Relaxed point defects in MgCdAgAlTe4 (I-4)

Each is one defect in a periodic cell, named by the atoms that it adds and removes. Nearby atoms may have rearranged, and its site needn't be the most stable one. Unless it was free, the lattice is the bulk crystal's, which may come from another functional.

One Te vacancy (Ag6Al6Cd6Mg6Te23, charge +2), relaxed in r2SCAN:
47
Lattice="3.188 -9.564 -6.4077 3.188 9.564 -6.4077 9.564 -3.188 6.4077" pbc="T T T"
Cd 6.354 -3.332 -9.571
Te 4.742 -1.482 -8.115
Te 8.082 -4.914 -8.008
Te 11.089 -1.468 -7.968
Te 4.659 4.954 -7.966
Ag 6.337 -6.414 -6.471
Mg 3.237 -3.136 -6.464
Mg 9.547 -3.224 -6.405
Ag 5.973 -0.332 -6
Te 7.889 -8.065 -4.823
Te 4.899 -4.694 -4.821
Te 11.246 -4.682 -4.771
Te 14.234 -1.749 -4.799
Te 4.857 1.781 -4.771
Te 7.905 -1.731 -4.736
Te 11.294 1.65 -4.721
Te 7.812 4.792 -4.718
Te 4.775 8.039 -4.749
Al 6.797 -10.047 -3.637
Cd 2.719 -5.95 -3.626
Cd 3.186 -0.001 -3.275
Cd 9.65 -6.433 -3.207
Al 6.348 -3.195 -3.187
Al 12.71 -3.185 -3.184
Cd 9.557 -0.021 -3.163
Al 6.398 3.179 -3.172
Te 7.849 -4.778 -1.717
Te 4.88 -1.654 -1.671
Te 1.513 1.673 -1.701
Te 11.32 -8.07 -1.649
Te 11.224 -1.724 -1.608
Te 7.922 1.715 -1.644
Te 11.251 4.702 -1.615
Mg 6.431 0.012 -0.067
Ag 9.665 -9.5 0.005
Ag 9.496 -3.269 -0.027
Ag 3.203 -3.071 -0.012
Mg 12.701 -0.005 -0.025
Ag 9.562 3.221 0.017
Mg 6.716 -5.944 0.445
Te 11.061 -4.903 1.606
Te 8.05 -1.516 1.604
Te 11.039 1.495 1.606
Al 9.566 -6.334 3.235
Al 9.568 -0.027 3.159
Cd 6.421 -3.162 3.256
Mg 9.595 -3.143 6.338

One Te vacancy (Ag6Al6Cd6Mg6Te23, charge -2), relaxed in r2SCAN:
47
Lattice="3.188 -9.564 -6.4077 3.188 9.564 -6.4077 9.564 -3.188 6.4077" pbc="T T T"
Mg 6.417 -0.01 -12.695
Te 8.232 -1.255 -10.977
Cd 6.48 -3.036 -9.64
Cd 6.417 2.507 -8.657
Te 8.101 -4.834 -8.063
Te 11.229 -1.585 -8.074
Te 4.746 -1.415 -7.97
Te 4.633 4.916 -8.049
Mg 9.087 2.462 -7.173
Ag 6.52 0.545 -6.724
Mg 3.284 -3.236 -6.352
Mg 9.608 -3.108 -6.436
Ag 12.808 -0.046 -6.352
Ag 6.38 -6.275 -6.35
Ag 6.3 6.435 -6.296
Te 11.156 1.748 -4.956
Te 7.918 4.516 -4.989
Te 7.98 -8.052 -4.855
Te 7.795 -1.574 -4.927
Te 11.26 -4.645 -4.763
Te 4.797 1.71 -4.748
Te 4.762 -4.815 -4.621
Te 14.353 -1.633 -4.615
Al 6.347 -3.213 -3.317
Cd 9.599 0.016 -3.341
Al 12.681 3.132 -3.261
Al 6.384 3.242 -3.279
Cd 9.529 6.233 -3.347
Cd 9.536 -6.342 -3.233
Al 12.782 -3.166 -3.193
Cd 3.136 -0.031 -3.177
Al 6.573 -9.123 -2.76
Te 7.683 -4.822 -1.672
Te 4.887 -1.712 -1.661
Te 7.899 1.706 -1.722
Te 11.292 4.72 -1.652
Te 11.271 -8.032 -1.63
Te 11.194 -1.693 -1.65
Te 1.493 1.708 -1.595
Ag 9.465 -3.315 -0.1
Mg 6.427 0.002 -0.071
Mg 12.694 0.067 -0.009
Ag 9.563 3.213 -0.036
Te 11.041 -4.912 1.602
Te 8.093 -1.51 1.602
Te 11.065 1.568 1.693
Al 9.558 0.007 3.218

One Te vacancy (Ag6Al6Cd6Mg6Te23, charge +1, atomic moments summing to 0.4 μB), relaxed in r2SCAN:
47
Lattice="3.188 -9.564 -6.4077 3.188 9.564 -6.4077 9.564 -3.188 6.4077" pbc="T T T"
Te 7.882 -1.396 -11.042
Cd 6.369 -3.313 -9.636
Te 4.721 -1.503 -8.106
Te 8.071 -4.9 -8.026
Te 11.024 -1.405 -7.953
Te 4.728 5.013 -7.908
Ag 6.353 -6.416 -6.477
Mg 3.212 -3.144 -6.458
Mg 9.598 -3.221 -6.449
Ag 5.979 -0.35 -6.004
Te 7.836 -8.037 -4.789
Te 4.89 -4.692 -4.823
Te 11.249 -4.682 -4.759
Te 7.917 -1.757 -4.751
Te 14.241 -1.732 -4.774
Te 4.851 1.771 -4.782
Te 11.316 1.646 -4.702
Te 7.807 4.764 -4.708
Cd 2.735 -5.952 -3.573
Cd 9.624 -6.474 -3.268
Cd 3.159 0.01 -3.282
Al 6.34 -3.19 -3.191
Al 12.715 -3.184 -3.178
Cd 9.54 -0.025 -3.172
Al 6.386 3.168 -3.163
Al 12.765 3.218 -3.136
Cd 9.524 6.476 -3.083
Te 11.31 -8.068 -1.656
Te 7.844 -4.779 -1.729
Te 4.866 -1.638 -1.692
Te 1.494 1.673 -1.686
Te 11.227 -1.713 -1.604
Te 7.898 1.687 -1.636
Te 11.225 4.712 -1.638
Ag 9.662 -9.526 -0.004
Ag 9.462 -3.258 -0.028
Mg 12.72 0.025 -0.042
Mg 6.346 0.056 0
Ag 9.55 3.215 0.003
Ag 3.213 -2.886 0.166
Mg 6.776 -5.892 0.496
Te 11.033 -4.903 1.605
Te 8.026 -1.509 1.615
Te 11.026 1.481 1.6
Al 4.056 -0.974 2.305
Al 9.557 -0.035 3.159
Mg 9.58 -3.177 6.347

One Te vacancy (Ag6Al6Cd6Mg6Te23, charge -3, atomic moments summing to 0.4 μB), loosely relaxed in r2SCAN:
47
Lattice="3.188 -9.564 -6.4077 3.188 9.564 -6.4077 9.564 -3.188 6.4077" pbc="T T T"
Mg 6.381 0 -12.708
Te 8.194 -1.259 -11.009
Cd 6.457 -3.022 -9.641
Cd 6.638 2.505 -8.854
Te 8.098 -4.815 -8.067
Te 11.17 -1.546 -8.102
Te 4.781 -1.352 -7.953
Te 4.671 4.899 -8.044
Mg 9.005 2.318 -7.023
Ag 6.71 0.657 -6.746
Ag 6.388 -6.268 -6.352
Mg 3.304 -3.193 -6.369
Mg 9.607 -3.082 -6.424
Ag 12.752 -0.029 -6.365
Ag 6.298 6.424 -6.278
Te 7.976 -8.065 -4.887
Te 7.764 -1.613 -4.892
Te 11.166 1.773 -4.907
Te 7.923 4.529 -4.948
Te 4.832 1.691 -4.767
Te 4.753 -4.802 -4.65
Te 11.237 -4.654 -4.742
Te 14.306 -1.638 -4.657
Cd 9.579 0.007 -3.377
Al 6.372 -3.276 -3.281
Al 6.377 3.245 -3.275
Cd 9.5 6.267 -3.313
Cd 9.496 -6.37 -3.227
Al 12.777 -3.162 -3.192
Cd 3.168 -0.006 -3.176
Al 12.719 3.128 -3.219
Al 6.444 -9.053 -2.784
Te 4.891 -1.734 -1.654
Te 7.9 1.705 -1.725
Te 11.283 4.73 -1.651
Te 11.276 -8.023 -1.627
Te 7.649 -4.919 -1.612
Te 11.178 -1.697 -1.647
Te 1.485 1.716 -1.594
Ag 9.451 -3.363 -0.115
Mg 6.43 -0.008 -0.083
Mg 12.728 0.051 -0.025
Ag 9.555 3.224 -0.028
Te 11.064 -4.899 1.625
Te 8.097 -1.517 1.6
Te 11.073 1.555 1.681
Al 9.554 0.01 3.214

One Mg vacancy (Ag6Al6Cd6Mg5Te24, charge -2), relaxed in r2SCAN:
47
Lattice="3.188 -9.564 -6.4077 3.188 9.564 -6.4077 9.564 -3.188 6.4077" pbc="T T T"
Cd 6.475 -3.085 -9.713
Cd 6.263 3.077 -9.693
Al 9.543 -0.097 -9.65
Te 8.049 -4.874 -8.059
Te 4.667 -1.516 -8.057
Te 8.085 1.486 -8.07
Te 4.709 4.871 -8.064
Te 11.098 -1.517 -8.045
Ag 6.291 -6.449 -6.521
Mg 9.591 -3.206 -6.423
Ag 6.371 -0.001 -6.436
Mg 3.193 3.228 -6.407
Mg 9.546 3.168 -6.415
Ag 12.828 -0.094 -6.3
Ag 6.306 6.449 -6.319
Te 14.355 -1.885 -4.869
Te 4.782 8.238 -4.881
Te 7.855 -8.064 -4.774
Te 4.864 -4.722 -4.772
Te 11.266 -4.694 -4.767
Te 7.874 -1.711 -4.774
Te 4.859 1.681 -4.762
Te 11.255 1.677 -4.785
Te 7.885 4.697 -4.767
Cd 9.579 -6.402 -3.215
Al 6.341 -3.2 -3.204
Al 12.792 -3.125 -3.236
Cd 9.566 0.001 -3.205
Al 6.372 3.195 -3.212
Al 12.687 3.212 -3.153
Cd 3.068 0.092 -3.128
Cd 9.673 6.277 -3.117
Te 11.252 -8.087 -1.625
Te 7.868 -4.688 -1.636
Te 4.854 -1.679 -1.649
Te 11.253 -1.684 -1.621
Te 7.874 1.702 -1.63
Te 1.316 1.581 -1.542
Te 11.443 4.791 -1.539
Ag 9.652 3.266 -0.106
Mg 12.747 -6.385 0.002
Ag 9.552 -3.182 0.042
Mg 6.361 -0.003 0.009
Te 11.073 1.533 1.638
Te 11.062 -4.903 1.65
Te 8.057 -1.467 1.658
Al 9.649 -0.021 3.244

One Al vacancy (Ag6Al5Cd6Mg6Te24, charge -3), relaxed in r2SCAN:
47
Lattice="3.188 -9.564 -6.4077 3.188 9.564 -6.4077 9.564 -3.188 6.4077" pbc="T T T"
Cd 6.485 -3.283 -9.467
Cd 6.361 3.187 -9.531
Te 8.169 -4.934 -8.094
Te 4.672 -1.513 -8.079
Te 11.065 -1.524 -8.054
Te 8.092 1.494 -8.012
Te 4.659 4.875 -7.984
Ag 6.433 -6.245 -6.456
Mg 9.422 -3.208 -6.466
Ag 12.732 0.004 -6.412
Ag 6.241 0.063 -6.36
Mg 3.22 3.057 -6.331
Te 7.877 -8.088 -4.816
Te 11.259 -4.671 -4.846
Te 7.86 -1.655 -4.763
Te 14.264 -1.697 -4.764
Te 11.225 1.681 -4.763
Te 4.882 8.063 -4.763
Te 4.841 -4.689 -4.739
Te 4.951 1.805 -4.708
Te 7.809 4.585 -4.712
Cd 3.284 0.096 -3.377
Cd 9.48 6.269 -3.356
Cd 9.57 -6.37 -3.291
Al 6.393 -9.562 -3.202
Al 12.723 -3.211 -3.222
Al 6.363 -3.144 -3.205
Al 12.725 3.153 -3.176
Cd 9.451 0.08 -3.053
Te 11.256 -8.053 -1.655
Te 7.884 -4.694 -1.681
Te 4.867 -1.65 -1.656
Te 11.248 -1.695 -1.669
Te 7.778 1.751 -1.696
Te 1.524 1.682 -1.622
Te 11.242 4.68 -1.625
Mg 6.506 0.035 -0.072
Ag 9.524 3.033 -0.053
Mg 12.749 -6.361 0.001
Ag 9.56 -3.186 0.002
Mg 0.022 -0.019 -0.014
Mg 6.331 -6.257 0.064
Ag 3.319 -3.234 0.05
Te 11.048 -4.908 1.662
Te 8.072 -1.501 1.676
Te 11.102 1.495 1.665
Al 9.609 -0.007 3.21

One Al vacancy (Ag6Al5Cd6Mg6Te24, charge -2, atomic moments summing to 0.6 μB), relaxed in r2SCAN:
47
Lattice="3.188 -9.564 -6.4077 3.188 9.564 -6.4077 9.564 -3.188 6.4077" pbc="T T T"
Al 9.57 -0.004 -9.595
Cd 6.476 -3.273 -9.537
Cd 6.365 3.186 -9.543
Te 4.689 -1.501 -8.08
Te 11.08 -1.516 -8.06
Te 8.112 -4.955 -8.046
Te 8.084 1.5 -8.006
Te 4.672 4.872 -7.987
Mg 9.483 -3.203 -6.473
Ag 6.383 -6.301 -6.415
Ag 12.728 0.014 -6.404
Ag 6.233 0.083 -6.363
Mg 3.241 3.037 -6.37
Te 7.869 -8.091 -4.796
Te 11.262 -4.671 -4.827
Te 14.268 -1.688 -4.774
Te 7.848 -1.649 -4.799
Te 11.217 1.706 -4.774
Te 4.903 8.046 -4.771
Te 4.845 -4.677 -4.749
Te 4.943 1.808 -4.664
Te 7.793 4.563 -4.647
Cd 3.257 0.074 -3.371
Cd 9.49 6.281 -3.363
Cd 9.565 -6.376 -3.271
Al 12.732 -3.191 -3.229
Al 6.373 -3.146 -3.21
Al 12.733 3.153 -3.173
Cd 9.455 0.091 -3.129
Te 11.256 -8.056 -1.656
Te 7.882 -4.685 -1.679
Te 4.866 -1.659 -1.667
Te 11.223 -1.687 -1.687
Te 1.515 1.672 -1.638
Te 7.832 1.767 -1.624
Te 11.251 4.695 -1.638
Mg 6.452 0.022 -0.058
Mg 12.748 -6.358 -0.011
Ag 9.564 -3.193 0.003
Mg 0.024 -0.023 -0.008
Ag 9.587 3.092 -0.011
Mg 6.308 -6.23 0.06
Ag 3.354 -3.265 0.056
Te 11.11 1.46 1.646
Te 11.046 -4.912 1.652
Te 8.065 -1.5 1.653
Al 9.585 -0.017 3.209

One interstitial Te atom (Ag6Al6Cd6Mg6Te25, charge -2), loosely relaxed in r2SCAN:
49
Lattice="3.188 -9.564 -6.4077 3.188 9.564 -6.4077 9.564 -3.188 6.4077" pbc="T T T"
Cd 6.313 -3.016 -9.751
Cd 6.19 3.054 -9.662
Te 7.995 -4.823 -8.262
Te 11.012 -1.347 -8.207
Te 8.202 1.661 -8.137
Te 4.68 4.895 -8.013
Te 5.05 -1.519 -7.725
Mg 9.287 -2.915 -6.747
Ag 6.341 -6.328 -6.574
Mg 3.28 -3.473 -6.433
Ag 6.767 0.131 -6.405
Ag 6.289 6.498 -6.36
Ag 12.453 -0.276 -6.053
Te 11.07 -4.326 -5.321
Te 7.883 -8.04 -4.973
Te 5.033 1.734 -4.912
Te 4.746 8.321 -4.937
Te 7.9 4.784 -4.804
Te 4.938 -4.805 -4.655
Te 7.913 -1.681 -4.661
Te 11.226 1.781 -4.674
Te 14.012 -2.028 -4.441
Cd 9.273 -5.94 -3.764
Cd 3.473 -0.176 -3.471
Al 6.357 -9.444 -3.374
Al 6.424 3.225 -3.262
Al 6.379 -3.213 -3.146
Cd 9.695 -0.096 -3.114
Al 12.547 -3.82 -2.958
Te 11.621 -6.232 -2.398
Te 1.897 1.476 -1.932
Te 7.933 1.719 -1.706
Te 7.924 -4.604 -1.614
Te 11.31 -1.821 -1.554
Te 4.931 -1.699 -1.602
Te 11.348 4.847 -1.592
Te 11.781 -9.37 -0.777
Mg 12.645 -12.136 -0.137
Mg 6.488 0.024 -0.051
Mg 6.441 -6.286 0
Mg 12.729 -0.008 0.011
Ag 9.541 3.318 -0.043
Ag 9.62 -3.2 0.139
Te 11.17 -5.018 1.587
Te 11.01 1.529 1.593
Te 8.109 -1.444 1.669
Cd 6.409 -3.135 3.224
Al 9.612 -6.284 3.265
Al 9.73 -0.101 3.306

One interstitial Te atom (Ag6Al6Cd6Mg6Te25, charge -1, atomic moments summing to 0.6 μB), loosely relaxed in r2SCAN:
49
Lattice="3.188 -9.564 -6.4077 3.188 9.564 -6.4077 9.564 -3.188 6.4077" pbc="T T T"
Cd 6.353 -3.14 -9.717
Cd 6.269 3.117 -9.707
Te 8.043 -4.858 -8.175
Te 11.035 -1.4 -8.192
Te 8.174 1.64 -8.14
Te 4.701 4.876 -8.054
Te 5.022 -1.474 -7.847
Mg 9.356 -2.949 -6.674
Ag 6.311 -6.297 -6.523
Mg 3.299 -3.243 -6.408
Ag 6.674 0.159 -6.394
Mg 3.207 3.15 -6.443
Ag 12.473 -0.268 -6.121
Te 11.118 -4.425 -5.22
Te 7.823 -8.049 -4.946
Te 4.818 8.169 -4.87
Te 4.978 1.717 -4.849
Te 7.9 4.74 -4.803
Te 4.935 -4.7 -4.684
Te 7.904 -1.656 -4.704
Te 11.24 1.755 -4.72
Te 14.113 -1.955 -4.569
Cd 9.165 -5.989 -3.647
Al 6.353 -9.485 -3.328
Cd 3.376 -0.112 -3.346
Cd 9.682 -0.075 -3.152
Al 6.429 3.204 -3.244
Al 12.625 -3.72 -3.056
Al 6.379 -3.153 -3.15
Te 11.606 -6.4 -2.49
Te 1.756 1.529 -1.806
Te 7.942 1.703 -1.694
Te 7.893 -4.55 -1.582
Te 11.337 -1.82 -1.632
Te 4.923 -1.664 -1.589
Te 11.321 4.766 -1.638
Te 11.696 -9.011 -0.84
Mg 12.731 -12.495 -0.061
Mg 6.431 -6.308 -0.014
Ag 3.154 -3.137 -0.001
Mg 6.466 0.055 -0.025
Ag 9.584 3.255 -0.035
Ag 9.622 -3.112 0.107
Te 11.13 -4.928 1.598
Te 11.068 1.479 1.573
Te 8.095 -1.41 1.686
Al 9.619 -6.327 3.221
Cd 6.415 -3.162 3.187
Al 9.679 -0.022 3.306

One interstitial Ag atom (Ag7Al6Cd6Mg6Te24, charge +1), relaxed in r2SCAN:
49
Lattice="3.188 -9.564 -6.4077 3.188 9.564 -6.4077 9.564 -3.188 6.4077" pbc="T T T"
Cd 6.442 -3.202 -9.642
Te 8.052 -4.903 -8.05
Te 11.083 -1.486 -8.09
Te 8.064 1.511 -8.074
Te 4.723 4.91 -8.063
Te 4.727 -1.423 -8.024
Mg 9.484 -3.102 -6.532
Mg 3.308 3.131 -6.518
Ag 6.365 -6.378 -6.402
Mg 9.541 3.193 -6.42
Ag 12.632 -0.063 -6.3
Ag 6.499 0.086 -6.297
Te 7.877 -8.067 -4.798
Te 4.887 -4.666 -4.799
Te 11.174 -4.562 -4.806
Te 14.277 -1.676 -4.778
Te 11.227 1.729 -4.762
Te 7.872 4.681 -4.772
Te 4.884 8.073 -4.79
Te 7.905 -1.703 -4.742
Te 4.871 1.686 -4.744
Al 6.378 -9.55 -3.221
Cd 9.485 -6.363 -3.217
Ag 12.757 -6.38 -3.249
Cd 3.207 -6.342 -3.228
Al 6.371 -3.189 -3.201
Al 12.745 -3.113 -3.207
Cd 3.186 -0.032 -3.202
Cd 9.559 0.038 -3.193
Al 6.397 3.184 -3.199
Al 12.746 3.198 -3.193
Cd 9.578 6.33 -3.205
Te 11.218 -8.131 -1.616
Te 7.864 -4.679 -1.623
Te 4.892 -1.688 -1.636
Te 11.235 -1.677 -1.63
Te 1.512 1.656 -1.617
Te 7.893 1.717 -1.602
Te 11.235 4.657 -1.6
Mg 12.742 -6.362 0.015
Ag 3.212 -3.175 0.011
Ag 9.558 -3.188 0.007
Mg 6.388 0 -0.015
Mg 12.743 6.358 -0.01
Ag 9.569 3.183 0.13
Te 11.051 -4.875 1.633
Te 8.045 -1.521 1.633
Te 11.138 1.359 1.609
Al 9.568 -0.094 3.213

One interstitial Mg atom (Ag6Al6Cd6Mg7Te24, charge +2), relaxed in r2SCAN:
49
Lattice="3.188 -9.564 -6.4077 3.188 9.564 -6.4077 9.564 -3.188 6.4077" pbc="T T T"
Cd 6.597 -3.214 -9.636
Te 4.682 -1.494 -8.095
Te 11.105 -1.478 -8.085
Te 8.041 1.478 -8.063
Te 4.724 4.918 -8.056
Te 8.09 -4.937 -8.02
Mg 9.505 -3.098 -6.539
Mg 3.313 3.151 -6.518
Ag 6.355 -6.373 -6.399
Mg 9.513 3.174 -6.415
Mg 3.178 -3.165 -6.278
Ag 6.462 0.044 -6.303
Ag 12.656 -0.022 -6.33
Te 7.858 -8.087 -4.819
Te 4.903 -4.68 -4.774
Te 11.194 -4.604 -4.751
Te 7.912 -1.715 -4.755
Te 14.282 -1.643 -4.79
Te 4.855 1.679 -4.756
Te 11.239 1.736 -4.779
Te 7.864 4.677 -4.773
Te 4.911 8.085 -4.809
Mg 12.756 -6.371 -3.331
Al 6.379 -9.553 -3.208
Cd 9.334 -6.357 -3.207
Cd 3.215 -6.34 -3.199
Al 6.374 -3.176 -3.195
Al 12.745 -3.027 -3.206
Cd 3.194 -0.032 -3.19
Cd 9.564 0.049 -3.231
Al 6.406 3.164 -3.215
Al 12.74 3.192 -3.186
Cd 9.565 6.313 -3.207
Te 11.264 -8.047 -1.678
Te 7.836 -4.66 -1.585
Te 4.894 -1.684 -1.636
Te 11.219 -1.647 -1.619
Te 1.516 1.647 -1.597
Te 7.892 1.692 -1.618
Te 11.237 4.663 -1.601
Ag 3.23 -3.18 0.001
Ag 9.564 -3.183 0.003
Mg 6.394 -0.009 -0.019
Mg 12.733 6.352 0.001
Ag 9.559 3.178 0.063
Te 8.039 -1.534 1.632
Te 11.03 -4.85 1.658
Te 11.12 1.408 1.666
Al 9.565 -0.163 3.223

One interstitial Mg atom (Ag6Al6Cd6Mg7Te24, charge +1, atomic moments summing to 0.5 μB), relaxed in r2SCAN:
49
Lattice="3.188 -9.564 -6.4077 3.188 9.564 -6.4077 9.564 -3.188 6.4077" pbc="T T T"
Cd 6.609 -3.205 -9.563
Te 4.663 -1.489 -8.089
Te 11.089 -1.48 -8.071
Te 8.056 1.481 -8.062
Te 4.715 4.912 -8.054
Te 8.127 -4.993 -8.002
Mg 9.511 -3.136 -6.527
Mg 3.28 3.159 -6.505
Ag 6.348 -6.376 -6.397
Mg 9.522 3.19 -6.424
Mg 3.187 9.555 -6.403
Mg 3.193 -3.165 -6.289
Ag 6.455 0.034 -6.327
Ag 12.666 -0.01 -6.341
Te 7.845 -8.104 -4.825
Te 4.907 -4.682 -4.765
Te 7.916 -1.714 -4.776
Te 14.299 -1.617 -4.802
Te 4.854 1.675 -4.778
Te 11.24 1.743 -4.788
Te 7.861 4.664 -4.766
Te 4.925 8.093 -4.818
Te 11.199 -4.594 -4.739
Mg 12.775 -6.361 -3.332
Al 6.379 -9.559 -3.223
Cd 9.346 -6.362 -3.219
Cd 3.223 -6.34 -3.2
Al 6.39 -3.167 -3.207
Al 12.74 -2.992 -3.184
Cd 3.2 -0.029 -3.19
Cd 9.551 0.065 -3.216
Al 6.404 3.137 -3.207
Al 12.737 3.194 -3.188
Cd 9.55 6.313 -3.195
Te 11.279 -8.05 -1.686
Te 7.837 -4.644 -1.594
Te 4.897 -1.691 -1.649
Te 11.185 -1.61 -1.619
Te 1.517 1.65 -1.618
Te 7.881 1.683 -1.612
Te 11.241 4.667 -1.593
Ag 3.233 -3.187 0.002
Ag 9.573 -3.178 0.008
Mg 6.383 -0.017 -0.018
Ag 9.546 3.179 0.066
Te 8.014 -1.553 1.636
Te 11.032 -4.861 1.656
Te 11.1 1.397 1.661
Al 9.559 -0.162 3.202

One interstitial Al atom (Ag6Al7Cd6Mg6Te24, charge +3), relaxed in r2SCAN:
49
Lattice="3.188 -9.564 -6.4077 3.188 9.564 -6.4077 9.564 -3.188 6.4077" pbc="T T T"
Cd 6.764 -3.262 -9.65
Te 4.645 -1.587 -8.235
Te 11.148 -1.458 -8.133
Te 8.006 1.459 -8.093
Te 4.746 4.949 -8.066
Te 8.125 -4.987 -7.969
Mg 9.537 -3.067 -6.608
Mg 3.367 3.155 -6.563
Ag 6.311 -6.373 -6.396
Mg 9.46 3.157 -6.428
Mg 3.162 -3.143 -6.257
Ag 12.57 -0.054 -6.272
Ag 6.571 0.111 -6.182
Te 7.829 -8.102 -4.855
Te 4.896 -4.662 -4.788
Te 14.288 -1.619 -4.814
Te 11.223 1.767 -4.789
Te 7.846 4.671 -4.771
Te 4.929 8.086 -4.842
Te 11.177 -4.628 -4.657
Te 7.967 -1.756 -4.749
Te 4.837 1.688 -4.737
Al 12.767 -6.369 -3.393
Al 6.371 -9.555 -3.224
Cd 3.212 -6.314 -3.212
Cd 9.163 -6.34 -3.213
Al 6.362 -3.165 -3.201
Al 12.747 -2.966 -3.213
Cd 3.173 -0.036 -3.183
Cd 9.577 0.065 -3.234
Al 6.434 3.142 -3.197
Al 12.726 3.195 -3.177
Cd 9.581 6.264 -3.217
Te 11.303 -7.938 -1.814
Te 4.901 -1.659 -1.654
Te 7.786 -4.634 -1.55
Te 11.221 -1.631 -1.603
Te 1.497 1.631 -1.576
Te 7.933 1.696 -1.584
Te 11.204 4.622 -1.563
Ag 3.27 -3.169 -0.015
Ag 9.571 -3.184 -0.006
Mg 6.408 -0.014 -0.023
Mg 12.706 6.329 -0.002
Ag 9.556 3.16 0.196
Te 8.033 -1.555 1.627
Te 11.009 -4.842 1.665
Te 11.136 1.416 1.764
Al 9.55 -0.222 3.231

Te in place of one Ag atom (Ag5Al6Cd6Mg6Te25, charge +3), loosely relaxed in r2SCAN:
48
Lattice="3.188 -9.564 -6.4077 3.188 9.564 -6.4077 9.564 -3.188 6.4077" pbc="T T T"
Cd 6.529 -3.298 -9.723
Te 8.138 1.61 -8.155
Te 4.618 -1.596 -8.146
Te 8.07 -4.932 -8.025
Te 11.111 -1.49 -8.029
Te 4.68 4.923 -8.036
Mg 9.679 -3.275 -6.511
Ag 6.375 -6.409 -6.401
Te 6.376 0.017 -6.423
Te 4.889 -4.716 -4.781
Te 14.253 -1.688 -4.813
Te 11.281 1.672 -4.796
Te 7.858 4.718 -4.764
Te 4.869 8.079 -4.798
Te 7.855 -8.056 -4.744
Te 11.261 -4.717 -4.731
Te 8.013 -1.829 -4.681
Te 4.729 1.765 -4.678
Al 6.449 -9.676 -3.254
Cd 3.035 -6.27 -3.299
Al 12.692 -3.079 -3.271
Cd 9.563 -6.415 -3.18
Al 6.474 3.222 -3.152
Al 12.716 3.198 -3.198
Al 6.289 -3.255 -3.133
Cd 3.055 -0.149 -3.112
Cd 9.644 0.106 -3.136
Te 11.311 -8.042 -1.658
Te 7.871 -4.712 -1.645
Te 4.881 -1.682 -1.618
Te 11.213 -1.715 -1.615
Te 1.517 1.696 -1.636
Te 7.878 1.673 -1.604
Te 11.236 4.684 -1.633
Mg 12.671 0.077 -0.106
Ag 9.62 -9.52 -0.039
Ag 3.185 -3.172 0
Ag 9.493 -3.185 0.01
Mg 6.363 0.004 0.036
Ag 9.575 3.194 0
Mg 12.689 -6.43 0.108
Mg 6.423 -6.303 0.114
Te 10.998 -4.877 1.609
Te 8.061 -1.48 1.635
Te 11.07 1.508 1.642
Cd 6.417 -3.183 3.197
Al 9.581 -0.021 3.196
Mg 9.56 -3.189 6.361

Te in place of one Ag atom (Ag5Al6Cd6Mg6Te25, charge +1), loosely relaxed in r2SCAN:
48
Lattice="3.188 -9.564 -6.4077 3.188 9.564 -6.4077 9.564 -3.188 6.4077" pbc="T T T"
Cd 6.563 -3.195 -9.802
Te 4.567 -1.672 -8.297
Te 8.076 -4.837 -8.064
Te 11.104 -1.462 -8.149
Te 8.056 1.404 -8.084
Te 4.724 4.861 -8.1
Mg 9.627 -3.132 -6.556
Mg 9.521 3.102 -6.485
Ag 6.416 -6.359 -6.419
Mg 15.881 -3.188 -6.418
Ag 6.384 6.337 -6.433
Mg 3.206 -3.18 -6.349
Te 5.719 -0.503 -5.827
Te 4.952 8.141 -4.879
Te 7.952 -8.017 -4.824
Te 4.915 -4.694 -4.781
Te 11.212 -4.615 -4.813
Te 14.255 -1.626 -4.808
Te 11.273 1.698 -4.822
Te 7.904 4.662 -4.814
Te 8.006 -1.795 -4.626
Te 4.615 1.84 -4.51
Al 6.422 -9.477 -3.272
Al 12.722 -3.086 -3.304
Cd 3.276 -6.42 -3.21
Cd 9.595 -6.359 -3.204
Al 6.462 3.253 -3.169
Al 6.366 -3.282 -3.128
Cd 9.681 0.123 -3.139
Cd 3.036 -0.116 -2.999
Te 11.251 4.676 -1.666
Te 11.279 -8.03 -1.634
Te 7.898 -4.734 -1.587
Te 4.927 -1.707 -1.607
Te 11.261 -1.703 -1.622
Te 1.453 1.735 -1.558
Te 7.896 1.705 -1.625
Ag 9.562 -9.547 -0.07
Mg 12.732 0.069 -0.088
Ag 9.56 -3.191 0.014
Mg 6.42 -0.005 0.007
Ag 9.568 3.237 0.021
Te 11.059 -4.874 1.644
Te 8.116 -1.472 1.632
Te 11.082 1.525 1.621
Cd 6.415 -3.189 3.146
Al 9.563 -6.391 3.188
Al 9.582 0.03 3.221

Te in place of one Ag atom (Ag5Al6Cd6Mg6Te25, charge +2, atomic moments summing to 0.6 μB), loosely relaxed in r2SCAN:
48
Lattice="3.188 -9.564 -6.4077 3.188 9.564 -6.4077 9.564 -3.188 6.4077" pbc="T T T"
Cd 6.552 -3.35 -9.744
Te 4.604 -1.666 -8.234
Te 8.224 1.656 -8.243
Te 8.093 -4.905 -7.989
Te 11.102 -1.502 -8.032
Te 4.691 4.87 -8.022
Te 6.092 0.334 -6.778
Ag 6.38 -6.402 -6.396
Mg 9.575 -3.161 -6.434
Ag 6.379 6.359 -6.402
Mg 3.144 -3.218 -6.317
Mg 9.616 3.221 -6.287
Te 7.9 -8.067 -4.781
Te 4.919 -4.668 -4.798
Te 11.206 -4.684 -4.784
Te 14.244 -1.695 -4.797
Te 11.272 1.643 -4.757
Te 4.886 8.069 -4.802
Te 7.904 -1.716 -4.709
Te 7.86 4.682 -4.746
Te 4.709 1.78 -4.55
Al 6.481 -9.665 -3.279
Cd 3.092 -6.264 -3.332
Al 12.677 -3.135 -3.28
Cd 9.57 -6.399 -3.185
Al 6.364 -3.218 -3.152
Cd 9.601 0.01 -3.151
Al 12.731 3.162 -3.176
Cd 3.083 -0.158 -3.062
Al 6.47 3.203 -3.102
Te 11.302 -8.045 -1.646
Te 7.875 -4.725 -1.621
Te 4.903 -1.718 -1.586
Te 11.25 -1.733 -1.599
Te 1.504 1.69 -1.607
Te 7.918 1.668 -1.584
Te 11.254 4.671 -1.624
Ag 9.607 -9.525 -0.035
Ag 9.519 -3.203 0.015
Mg 6.403 -0.015 0.023
Mg 12.713 0.021 -0.028
Ag 9.571 3.222 0.026
Te 11.019 -4.893 1.65
Te 11.048 1.498 1.629
Te 8.074 -1.504 1.656
Cd 6.407 -3.207 3.21
Al 9.583 -0.023 3.212
Mg 9.551 -3.192 6.388
